Relaxed structures: Fm-3m NaCl(100) on P212121 BaSiO3(001)

8 cells of NaCl(100) on 5 of BaSiO3(001), with [001] along [010]; the film is strained by +2.9% and +0.4% in the plane and −0.4% along its normal. The learned potential PET-MAD placed the film on the substrate, for up to three pairs of terminations. DFT then relaxed up to 6 Å on each side of the interface, with the rest of the substrate held and the rest of the film rigid, and the same atoms of each slab alone.

The interface (30 Ba, 56 Cl, 56 Na, 90 O and 30 Si atoms), relaxed in r2SCAN+rVV10:
262
Lattice="0 5.5765 0 -22.8471 0 0 0 0 50.4" pbc="T T F"
O -19.374 2.272 7.37
O -14.805 2.272 7.37
O -10.235 2.272 7.37
O -5.666 2.272 7.37
O -1.097 2.272 7.37
Ba -21.589 3.793 7.66
Ba -17.02 3.793 7.66
Ba -12.45 3.793 7.66
Ba -7.881 3.793 7.66
Ba -3.311 3.793 7.66
O -19.38 5.154 8.157
O -14.811 5.154 8.157
O -10.241 5.154 8.157
O -5.672 5.154 8.157
O -1.102 5.154 8.157
Si -19.076 1.128 8.426
Si -14.507 1.128 8.426
Si -9.937 1.128 8.426
Si -5.368 1.128 8.426
Si -0.798 1.128 8.426
O -22.007 1.173 8.807
O -17.437 1.173 8.807
O -12.868 1.173 8.807
O -8.299 1.173 8.807
O -3.729 1.173 8.807
O -19.721 1.515 9.936
O -15.151 1.515 9.936
O -10.582 1.515 9.936
O -6.013 1.515 9.936
O -1.443 1.515 9.936
Si -21.345 1.656 10.255
Si -16.775 1.656 10.255
Si -12.206 1.656 10.255
Si -7.636 1.656 10.255
Si -3.067 1.656 10.255
O -21.642 3.227 10.444
O -17.072 3.227 10.444
O -12.503 3.227 10.444
O -7.934 3.227 10.444
O -3.364 3.227 10.444
Ba -19.302 4.535 11.11
Ba -14.733 4.535 11.11
Ba -10.164 4.535 11.11
Ba -5.594 4.535 11.11
Ba -1.025 4.535 11.11
O -21.688 0.664 11.459
O -17.119 0.664 11.459
O -12.549 0.664 11.459
O -7.98 0.664 11.459
O -3.41 0.664 11.459
O -19.436 3.43 13.493
O -14.866 3.43 13.493
O -10.297 3.43 13.493
O -5.727 3.43 13.493
O -1.158 3.43 13.493
Ba -21.793 1.756 13.817
Ba -17.224 1.756 13.817
Ba -12.654 1.756 13.817
Ba -8.085 1.756 13.817
Ba -3.515 1.756 13.817
O -19.449 0.448 14.404
O -14.879 0.448 14.404
O -10.31 0.448 14.404
O -5.74 0.448 14.404
O -1.171 0.448 14.404
Si -19.749 4.471 14.667
Si -15.179 4.471 14.667
Si -10.61 4.471 14.667
Si -6.04 4.471 14.667
Si -1.471 4.471 14.667
O -21.371 4.358 15.036
O -16.802 4.358 15.036
O -12.232 4.358 15.036
O -7.663 4.358 15.036
O -3.093 4.358 15.036
O -19.086 4.007 16.125
O -14.517 4.007 16.125
O -9.948 4.007 16.125
O -5.378 4.007 16.125
O -0.809 4.007 16.125
Si -22.034 3.893 16.494
Si -17.464 3.893 16.494
Si -12.895 3.893 16.494
Si -8.325 3.893 16.494
Si -3.756 3.893 16.494
O -21.733 2.341 16.758
O -17.164 2.341 16.758
O -12.595 2.341 16.758
O -8.025 2.341 16.758
O -3.456 2.341 16.758
Ba -19.508 1.032 17.345
Ba -14.939 1.032 17.345
Ba -10.37 1.032 17.345
Ba -5.8 1.032 17.345
Ba -1.231 1.032 17.345
O -21.72 4.935 17.668
O -17.151 4.935 17.668
O -12.582 4.935 17.668
O -8.012 4.935 17.668
O -3.443 4.935 17.668
O -14.792 2.089 19.703
O -1.278 2.122 19.685
O -19.428 2.286 19.657
O -10.271 2.012 19.771
O -5.647 2.057 19.753
Ba -12.455 3.728 20.022
Ba -7.907 3.696 20.018
Ba -17.003 3.938 20.009
Ba -3.34 3.787 20.052
Ba -21.519 3.981 20.07
O -5.724 5.028 20.645
O -14.786 5.077 20.639
O -19.261 5.306 20.57
O -10.238 4.979 20.664
O -1.019 5.153 20.686
Si -9.945 0.958 20.929
Si -5.371 0.994 20.915
Si -14.476 1.054 20.884
Si -0.843 1.163 20.888
Si -19.077 1.293 20.864
O -12.86 1.143 21.232
O -22.105 1.552 21.203
O -3.757 1.004 21.306
O -8.322 1.061 21.27
O -17.521 1.686 21.291
O -15.174 1.561 22.309
O -19.834 1.732 22.283
O -10.608 1.341 22.417
O -6.038 1.436 22.379
O -1.493 1.579 22.357
Si -21.407 1.342 22.719
Si -16.774 1.331 22.747
Si -12.247 1.526 22.745
Si -7.672 1.561 22.732
Si -3.112 1.531 22.765
O -7.959 3.136 22.847
O -12.439 3.109 22.925
O -3.511 3.077 22.931
O -21.491 5.355 23.033
O -17.059 5.357 22.993
Ba -1.023 4.248 23.435
Ba -19.235 4.037 23.494
Ba -14.755 4.175 23.482
Ba -10.139 4.412 23.501
Ba -5.632 4.461 23.477
O -21.84 2.448 23.782
O -3.285 0.438 23.91
O -12.707 0.483 23.856
O -7.984 0.519 23.896
O -17.05 2.442 23.858
Na -13.357 0.374 26.122
Na -22.222 2.581 26.094
Na -2.617 0.3 26.161
Na -8 0.375 26.191
Na -16.736 2.58 26.173
Cl -2.361 3.033 26.288
Cl -13.666 3.081 26.326
Cl -8.037 3.109 26.32
Cl -22.403 5.438 26.317
Cl -16.677 5.415 26.307
Cl -5.317 0.031 26.5
Cl -10.7 0.064 26.487
Cl -19.495 2.867 26.456
Na -5.145 2.783 26.648
Na -19.562 0.115 26.67
Na -10.874 2.825 26.664
Na -22.419 0.019 29.117
Na -16.563 0.014 29.093
Cl -2.394 0.135 29.102
Cl -13.71 0.151 29.075
Cl -22.32 2.805 29.11
Cl -16.631 2.801 29.112
Na -13.819 2.936 29.137
Na -2.274 2.923 29.117
Na -10.872 0.097 29.236
Na -5.218 0.085 29.24
Cl -8.043 0.176 29.163
Na -19.483 2.862 29.226
Cl -5.184 2.878 29.249
Na -8.04 2.967 29.154
Cl -19.49 0.069 29.256
Cl -10.909 2.89 29.257
Cl -22.332 0.094 31.946
Na -19.476 0.094 31.946
Cl -16.62 0.094 31.946
Na -13.764 0.094 31.946
Cl -10.908 0.094 31.946
Na -8.052 0.094 31.946
Cl -5.197 0.094 31.946
Na -2.341 0.094 31.946
Na -22.332 2.882 31.946
Cl -19.476 2.882 31.946
Na -16.62 2.882 31.946
Cl -13.764 2.882 31.946
Na -10.908 2.882 31.946
Cl -8.052 2.882 31.946
Na -5.197 2.882 31.946
Cl -2.341 2.882 31.946
Na -22.332 0.094 34.71
Cl -19.476 0.094 34.71
Na -16.62 0.094 34.71
Cl -13.764 0.094 34.71
Na -10.908 0.094 34.71
Cl -8.052 0.094 34.71
Na -5.197 0.094 34.71
Cl -2.341 0.094 34.71
Cl -22.332 2.882 34.71
Na -19.476 2.882 34.71
Cl -16.62 2.882 34.71
Na -13.764 2.882 34.71
Cl -10.908 2.882 34.71
Na -8.052 2.882 34.71
Cl -5.197 2.882 34.71
Na -2.341 2.882 34.71
Cl -22.332 0.094 37.473
Na -19.476 0.094 37.473
Cl -16.62 0.094 37.473
Na -13.764 0.094 37.473
Cl -10.908 0.094 37.473
Na -8.052 0.094 37.473
Cl -5.197 0.094 37.473
Na -2.341 0.094 37.473
Na -22.332 2.882 37.473
Cl -19.476 2.882 37.473
Na -16.62 2.882 37.473
Cl -13.764 2.882 37.473
Na -10.908 2.882 37.473
Cl -8.052 2.882 37.473
Na -5.197 2.882 37.473
Cl -2.341 2.882 37.473
Cl -19.475 0.094 40.226
Cl -13.763 0.094 40.226
Cl -8.051 0.094 40.226
Cl -2.339 0.094 40.226
Cl -22.331 2.883 40.226
Cl -16.619 2.883 40.226
Cl -10.907 2.883 40.226
Cl -5.195 2.883 40.226
Na -22.318 0.101 40.256
Na -16.606 0.101 40.256
Na -10.894 0.101 40.256
Na -5.182 0.101 40.256
Na -19.462 2.889 40.256
Na -13.75 2.889 40.256
Na -8.038 2.889 40.256
Na -2.326 2.889 40.256
Na -19.47 0.096 42.949
Na -13.758 0.096 42.949
Na -8.046 0.096 42.949
Na -2.335 0.096 42.949
Na -22.326 2.884 42.949
Na -16.614 2.884 42.949
Na -10.902 2.884 42.949
Na -5.191 2.884 42.949
Cl -22.327 0.094 43.052
Cl -16.615 0.094 43.052
Cl -10.903 0.094 43.052
Cl -5.192 0.094 43.052
Cl -19.471 2.882 43.052
Cl -13.759 2.882 43.052
Cl -8.047 2.882 43.052
Cl -2.336 2.882 43.052

The strained slab of Fm-3m NaCl(100) alone (56 Cl and 56 Na atoms), relaxed in r2SCAN+rVV10:
112
Lattice="0 5.5765 0 -22.8471 0 0 0 0 30.24" pbc="T T F"
Cl -22.339 0.091 6.783
Cl -16.627 0.092 6.785
Cl -10.915 0.091 6.781
Cl -5.203 0.092 6.782
Cl -19.482 2.88 6.783
Cl -13.772 2.879 6.779
Cl -8.062 2.88 6.782
Cl -2.347 2.88 6.787
Na -19.479 0.091 6.89
Na -13.767 0.091 6.882
Na -8.055 0.093 6.885
Na -2.344 0.092 6.889
Na -22.335 2.88 6.885
Na -16.628 2.881 6.888
Na -10.914 2.882 6.883
Na -5.2 2.881 6.892
Na -22.341 0.092 9.567
Cl -19.488 0.092 9.605
Na -16.626 0.095 9.568
Cl -13.777 0.09 9.6
Na -10.917 0.089 9.567
Cl -8.06 0.089 9.603
Na -5.204 0.091 9.569
Cl -2.354 0.09 9.605
Cl -22.343 2.879 9.603
Na -19.488 2.882 9.569
Cl -16.633 2.881 9.603
Na -13.78 2.877 9.564
Cl -10.922 2.877 9.603
Na -8.067 2.877 9.569
Cl -5.208 2.879 9.604
Na -2.354 2.879 9.569
Cl -22.346 0.089 12.355
Na -19.49 0.089 12.355
Cl -16.634 0.089 12.355
Na -13.778 0.089 12.355
Cl -10.922 0.089 12.355
Na -8.066 0.089 12.355
Cl -5.211 0.089 12.355
Na -2.355 0.089 12.355
Na -22.346 2.877 12.355
Cl -19.49 2.877 12.355
Na -16.634 2.877 12.355
Cl -13.778 2.877 12.355
Na -10.922 2.877 12.355
Cl -8.066 2.877 12.355
Na -5.211 2.877 12.355
Cl -2.355 2.877 12.355
Na -22.346 0.089 15.119
Cl -19.49 0.089 15.119
Na -16.634 0.089 15.119
Cl -13.778 0.089 15.119
Na -10.922 0.089 15.119
Cl -8.066 0.089 15.119
Na -5.211 0.089 15.119
Cl -2.355 0.089 15.119
Cl -22.346 2.877 15.119
Na -19.49 2.877 15.119
Cl -16.634 2.877 15.119
Na -13.778 2.877 15.119
Cl -10.922 2.877 15.119
Na -8.066 2.877 15.119
Cl -5.211 2.877 15.119
Na -2.355 2.877 15.119
Cl -22.346 0.089 17.883
Na -19.49 0.089 17.883
Cl -16.634 0.089 17.883
Na -13.778 0.089 17.883
Cl -10.922 0.089 17.883
Na -8.066 0.089 17.883
Cl -5.211 0.089 17.883
Na -2.355 0.089 17.883
Na -22.346 2.877 17.883
Cl -19.49 2.877 17.883
Na -16.634 2.877 17.883
Cl -13.778 2.877 17.883
Na -10.922 2.877 17.883
Cl -8.066 2.877 17.883
Na -5.211 2.877 17.883
Cl -2.355 2.877 17.883
Cl -19.489 0.089 20.635
Cl -13.777 0.089 20.635
Cl -8.065 0.089 20.635
Cl -2.353 0.089 20.635
Cl -22.345 2.877 20.635
Cl -16.633 2.877 20.635
Cl -10.921 2.877 20.635
Cl -5.209 2.877 20.635
Na -22.332 0.096 20.666
Na -16.62 0.096 20.666
Na -10.908 0.096 20.666
Na -5.196 0.096 20.666
Na -19.476 2.884 20.666
Na -13.764 2.884 20.666
Na -8.052 2.884 20.666
Na -2.341 2.884 20.666
Na -19.484 0.091 23.359
Na -13.772 0.091 23.359
Na -8.061 0.091 23.359
Na -2.349 0.091 23.359
Na -22.34 2.879 23.359
Na -16.628 2.879 23.359
Na -10.916 2.879 23.359
Na -5.205 2.879 23.359
Cl -22.341 0.089 23.461
Cl -16.629 0.089 23.461
Cl -10.918 0.089 23.461
Cl -5.206 0.089 23.461
Cl -19.485 2.877 23.461
Cl -13.773 2.877 23.461
Cl -8.062 2.877 23.461
Cl -2.35 2.877 23.461
